Relaxed structures from a DFT study of SiCH3 adsorbed on Co(0001)

They can include metastable forms and reference structures, such as a clean host or a free molecule. Learned potentials proposed many of the starting structures, and made any amorphous part.

A slab (CCo64H3Si, net moment 102.6 μB), relaxed in rev-vdW-DF2 with the first 32 atoms held:
69
Lattice="9.913 0 0 -4.9565 8.5849 0 0 0 22.5" pbc="T T F"
Co 0 1.431 6
Co 2.478 1.431 6
Co 4.957 1.431 6
Co 7.435 1.431 6
Co -1.239 3.577 6
Co 1.239 3.577 6
Co 3.717 3.577 6
Co 6.196 3.577 6
Co -2.478 5.723 6
Co 0 5.723 6
Co 2.478 5.723 6
Co 4.957 5.723 6
Co -3.717 7.87 6
Co -1.239 7.87 6
Co 1.239 7.87 6
Co 3.717 7.87 6
Co 1.239 0.715 8.001
Co 3.717 0.715 8.001
Co 6.196 0.715 8.001
Co 8.674 0.715 8.001
Co 0 2.862 8.001
Co 2.478 2.862 8.001
Co 4.957 2.862 8.001
Co 7.435 2.862 8.001
Co -1.239 5.008 8.001
Co 1.239 5.008 8.001
Co 3.717 5.008 8.001
Co 6.196 5.008 8.001
Co -2.478 7.154 8.001
Co 0 7.154 8.001
Co 2.478 7.154 8.001
Co 4.957 7.154 8.001
Co 0.015 1.426 10.028
Co 7.429 1.426 10.028
Co -1.234 3.571 10.042
Co 1.244 3.574 10.039
Co 6.2 3.574 10.04
Co -2.475 5.721 10.041
Co 0.008 5.722 10.042
Co 2.49 5.713 10.028
Co 4.955 5.713 10.028
Co -3.709 7.876 10.028
Co -1.234 7.868 10.04
Co 1.241 7.877 10.028
Co 2.484 1.429 10.053
Co 4.96 1.429 10.054
Co 3.722 3.573 10.053
Co 3.722 7.867 10.052
Co 1.233 0.709 12.001
Co 3.72 0.71 11.99
Co 6.208 0.708 12.001
Co 8.678 0.779 11.99
Co 0.004 2.86 11.981
Co 2.477 2.862 11.989
Co 4.963 2.862 11.99
Co 7.437 2.859 11.981
Co -1.237 5.007 11.98
Co 1.242 5.006 11.981
Co 3.72 5.017 12.001
Co 6.198 5.007 11.981
Co 2.426 7.119 11.99
Co 5.013 7.122 11.99
Co -2.476 7.153 11.981
Co 0.004 7.153 11.982
Si 3.72 7.869 13.649
C 3.716 7.873 15.523
H 3.668 6.841 15.899
H 4.635 8.349 15.897
H 2.845 8.433 15.894

A slab (CCo64H3Si, net moment 102.9 μB), relaxed in rev-vdW-DF2 with the first 32 atoms held:
69
Lattice="9.913 0 0 -4.9565 8.5849 0 0 0 22.5" pbc="T T F"
Co 0 1.431 6
Co 2.478 1.431 6
Co 4.957 1.431 6
Co 7.435 1.431 6
Co -1.239 3.577 6
Co 1.239 3.577 6
Co 3.717 3.577 6
Co 6.196 3.577 6
Co -2.478 5.723 6
Co 0 5.723 6
Co 2.478 5.723 6
Co 4.957 5.723 6
Co -3.717 7.87 6
Co -1.239 7.87 6
Co 1.239 7.87 6
Co 3.717 7.87 6
Co 1.239 0.715 8.001
Co 3.717 0.715 8.001
Co 6.196 0.715 8.001
Co 8.674 0.715 8.001
Co 0 2.862 8.001
Co 2.478 2.862 8.001
Co 4.957 2.862 8.001
Co 7.435 2.862 8.001
Co -1.239 5.008 8.001
Co 1.239 5.008 8.001
Co 3.717 5.008 8.001
Co 6.196 5.008 8.001
Co -2.478 7.154 8.001
Co 0 7.154 8.001
Co 2.478 7.154 8.001
Co 4.957 7.154 8.001
Co -0.001 1.431 10.022
Co 2.482 1.428 10.038
Co 4.968 1.431 10.022
Co 7.44 1.428 10.044
Co -1.234 3.574 10.044
Co 1.245 3.575 10.043
Co 3.721 3.576 10.043
Co 6.2 3.575 10.042
Co -2.473 5.713 10.022
Co 0.007 5.72 10.043
Co 2.484 5.72 10.042
Co 4.96 5.721 10.043
Co -3.713 7.867 10.038
Co -1.234 7.867 10.038
Co 1.245 7.865 10.043
Co 3.722 7.865 10.043
Co 1.206 0.735 11.996
Co 3.755 0.735 11.996
Co 6.195 0.713 11.982
Co 8.679 0.713 11.981
Co 2.481 2.85 12.004
Co 0.005 2.858 11.981
Co 4.957 2.858 11.981
Co 7.438 2.86 11.986
Co -1.237 5.01 11.982
Co 1.242 5.007 11.982
Co 3.72 5.007 11.982
Co 6.198 5.009 11.981
Co -2.477 7.112 11.996
Co -0.008 7.159 12.002
Co 2.481 7.153 11.982
Co 4.968 7.158 12.004
Si 2.478 0 13.681
C -2.468 8.579 15.555
H 2.537 1.026 15.931
H -1.596 8.021 15.923
H -3.385 8.103 15.932
